Relaxed structures: Pt4Si

Films of Pt4Si with (100) faces were cut to different thicknesses. Each has the bulk's composition, and bare surfaces. The in-plane lattice was held at the bulk's, and all atoms relaxed.

Pt4Si (P4/nmm), relaxed in r2SCAN+D3(BJ):
{"group": "P4/nmm", "origin": 2, "cell": {"a": 3.934, "c": 9.809}, "sites": [["Pt", "2a", 0.25, 0.75, 0], ["Pt", "2c", 0.25, 0.25, 0.5004], ["Pt", "4f", 0.25, 0.75, 0.2904], ["Si", "2c", 0.25, 0.25, 0.8502]]}

The (100) surface of Pt4Si (P4/nmm), 3.9 Å film, relaxed in r2SCAN:
10
Lattice="3.9511 0 0 0 9.8566 0 0 0 14.9684" pbc="T T F"
Pt 1.976 0.384 6.117
Pt 1.976 7.558 6.457
Si 0 8.89 6.542
Pt 1.976 2.874 6.815
Pt 0 4.463 6.807
Pt 1.976 5.394 8.162
Pt 0 6.982 8.153
Si 1.976 0.967 8.427
Pt 0 2.299 8.511
Pt 0 9.472 8.851

The (100) surface of Pt4Si (P4/nmm), 3.9 Å film, relaxed in PBEsol:
10
Lattice="3.9369 0 0 0 9.7961 0 0 0 14.9684" pbc="T T F"
Pt 1.968 0.368 6.119
Pt 1.968 7.479 6.518
Si 0 8.825 6.551
Pt 1.968 2.87 6.77
Pt 0 4.483 6.78
Pt 1.968 5.313 8.189
Pt 0 6.926 8.199
Si 1.968 0.971 8.417
Pt 0 2.317 8.451
Pt 0 9.428 8.849

The (100) surface of Pt4Si (P4/nmm), 3.9 Å film, relaxed in r2SCAN+D3(BJ):
10
Lattice="3.9342 0 0 0 9.8094 0 0 0 14.9684" pbc="T T F"
Pt 1.967 0.359 6.11
Pt 1.967 7.481 6.489
Si 0 8.822 6.561
Pt 1.967 2.867 6.761
Pt 0 4.484 6.766
Pt 1.967 5.325 8.202
Pt 0 6.943 8.207
Si 1.967 0.987 8.408
Pt 0 2.328 8.48
Pt 0 9.45 8.858

The (100) surface of Pt4Si (P4/nmm), 5.9 Å film, relaxed in r2SCAN:
15
Lattice="3.9511 0 0 0 9.8566 0 0 0 16.9369" pbc="T T F"
Si 0 8.386 6.433
Pt 1.976 9.791 6.491
Pt 1.976 2.933 6.633
Pt 0 4.924 6.605
Pt 1.976 6.974 6.57
Pt 0 0.022 8.468
Si 1.976 1.4 8.468
Pt 0 2.797 8.468
Pt 1.976 4.997 8.468
Pt 0 7.073 8.468
Pt 1.976 2.933 10.304
Pt 0 4.924 10.332
Pt 1.976 6.974 10.367
Pt 1.976 9.791 10.446
Si 0 8.386 10.504

The (100) surface of Pt4Si (P4/nmm), 5.9 Å film, relaxed in PBEsol:
15
Lattice="3.9369 0 0 0 9.7961 0 0 0 16.9369" pbc="T T F"
Si 0 8.328 6.426
Pt 1.968 9.727 6.507
Pt 1.968 2.936 6.627
Pt 0 4.893 6.605
Pt 1.968 6.909 6.588
Pt 0 0.024 8.468
Si 1.968 1.406 8.468
Pt 0 2.808 8.468
Pt 1.968 4.956 8.468
Pt 0 7.02 8.468
Pt 1.968 2.936 10.31
Pt 0 4.893 10.332
Pt 1.968 6.909 10.349
Pt 1.968 9.727 10.43
Si 0 8.328 10.511

The (100) surface of Pt4Si (P4/nmm), 5.9 Å film, relaxed in r2SCAN+D3(BJ):
15
Lattice="3.9342 0 0 0 9.8094 0 0 0 16.9369" pbc="T T F"
Si 0 8.349 6.428
Pt 1.967 9.76 6.477
Pt 1.967 2.908 6.621
Pt 0 4.896 6.593
Pt 1.967 6.942 6.562
Pt 0 0.014 8.468
Si 1.967 1.393 8.468
Pt 0 2.789 8.468
Pt 1.967 4.971 8.468
Pt 0 7.035 8.468
Pt 1.967 2.908 10.316
Pt 0 4.896 10.344
Pt 1.967 6.942 10.375
Si 0 8.349 10.509
Pt 1.967 9.76 10.459

The (100) surface of Pt4Si (P4/nmm), 7.9 Å film, relaxed in r2SCAN:
20
Lattice="3.9511 0 0 0 9.8566 0 0 0 18.9053" pbc="T T F"
Si 0 8.322 6.473
Pt 1.976 9.744 6.456
Pt 1.976 2.97 6.58
Pt 1.976 6.946 6.639
Pt 0 4.963 6.653
Si 1.976 1.397 8.337
Pt 0 2.792 8.398
Pt 1.976 4.957 8.528
Pt 0 9.855 8.455
Pt 0 7.074 8.576
Pt 1.976 2.782 10.329
Pt 0 4.9 10.378
Pt 1.976 0.002 10.451
Pt 1.976 7.065 10.507
Si 0 8.46 10.569
Pt 0 2.911 12.266
Pt 1.976 4.893 12.253
Pt 0 6.887 12.326
Pt 0 0.113 12.449
Si 1.976 1.535 12.433

The (100) surface of Pt4Si (P4/nmm), 7.9 Å film, relaxed in PBEsol:
20
Lattice="3.9369 0 0 0 9.7961 0 0 0 18.9053" pbc="T T F"
Si 0 8.267 6.459
Pt 1.968 9.684 6.47
Pt 1.968 2.976 6.59
Pt 0 4.934 6.66
Pt 1.968 6.89 6.653
Si 1.968 1.392 8.342
Pt 0 2.792 8.408
Pt 1.968 4.926 8.531
Pt 0 9.79 8.458
Pt 0 7.02 8.57
Pt 1.968 2.776 10.335
Pt 1.968 0.006 10.447
Pt 0 4.87 10.374
Pt 1.968 7.004 10.497
Si 0 8.404 10.563
Pt 1.968 4.862 12.245
Pt 0 2.906 12.252
Pt 0 6.82 12.315
Pt 0 0.112 12.436
Si 1.968 1.529 12.447

The (100) surface of Pt4Si (P4/nmm), 7.9 Å film, relaxed in r2SCAN+D3(BJ):
20
Lattice="3.9342 0 0 0 9.8094 0 0 0 18.9053" pbc="T T F"
Pt 1.967 9.725 6.446
Si 0 8.294 6.463
Pt 1.967 2.931 6.574
Pt 0 4.934 6.64
Pt 1.967 6.92 6.626
Si 1.967 1.392 8.356
Pt 0 2.784 8.404
Pt 1.967 4.931 8.52
Pt 0 9.804 8.453
Pt 0 7.033 8.565
Pt 1.967 2.776 10.34
Pt 0 4.878 10.385
Pt 1.967 0.006 10.453
Pt 1.967 7.025 10.501
Si 0 8.417 10.549
Pt 0 2.889 12.279
Pt 1.967 4.875 12.266
Pt 0 6.879 12.331
Si 1.967 1.516 12.442
Pt 0 0.084 12.459
